Relaxed point defects in Ti2Ge3Si (Pmma)

Each is one defect in a periodic cell, named by the atoms that it adds and removes. Nearby atoms may have rearranged, and its site needn't be the most stable one. Unless it was free, the lattice is the bulk crystal's, which may come from another functional.

One interstitial H atom (Ge12HSi4Ti8), relaxed in r2SCAN with the lattice free:
25
Lattice="0 -3.625 -14.3929 3.6378 0.001 -14.3932 0.0001 -0.002 28.7864" pbc="T T T"
Ge 0.943 -3.593 -17.947
Si 2.761 -1.78 -17.759
Ti 2.761 -3.609 -15.905
Ge 2.761 -1.777 -13.457
Ti 0.943 -3.59 -12.816
Ge 2.762 -3.591 -10.791
Si 0.942 -1.778 -10.785
Ti 2.762 -1.777 -8.762
Ge 0.942 -3.59 -8.133
Ge 2.762 -3.547 -6.375
Ge 2.762 -0.012 -6.374
Ti 0.942 -1.78 -5.595
Ge 0.942 -3.594 -3.554
Si 2.762 -1.782 -3.559
Ti 2.762 -3.58 -1.513
Ge 0.94 -1.782 -0.834
Ge 2.762 -1.778 0.939
Ti 0.943 -3.591 1.577
Ge 2.762 -3.592 3.602
Si 0.944 -1.779 3.609
Ti 2.762 -1.778 5.628
Ge 0.943 -3.591 6.26
Ti 0.943 -1.781 8.799
H 2.762 -1.772 9.417
Ge 0.945 -1.783 13.559
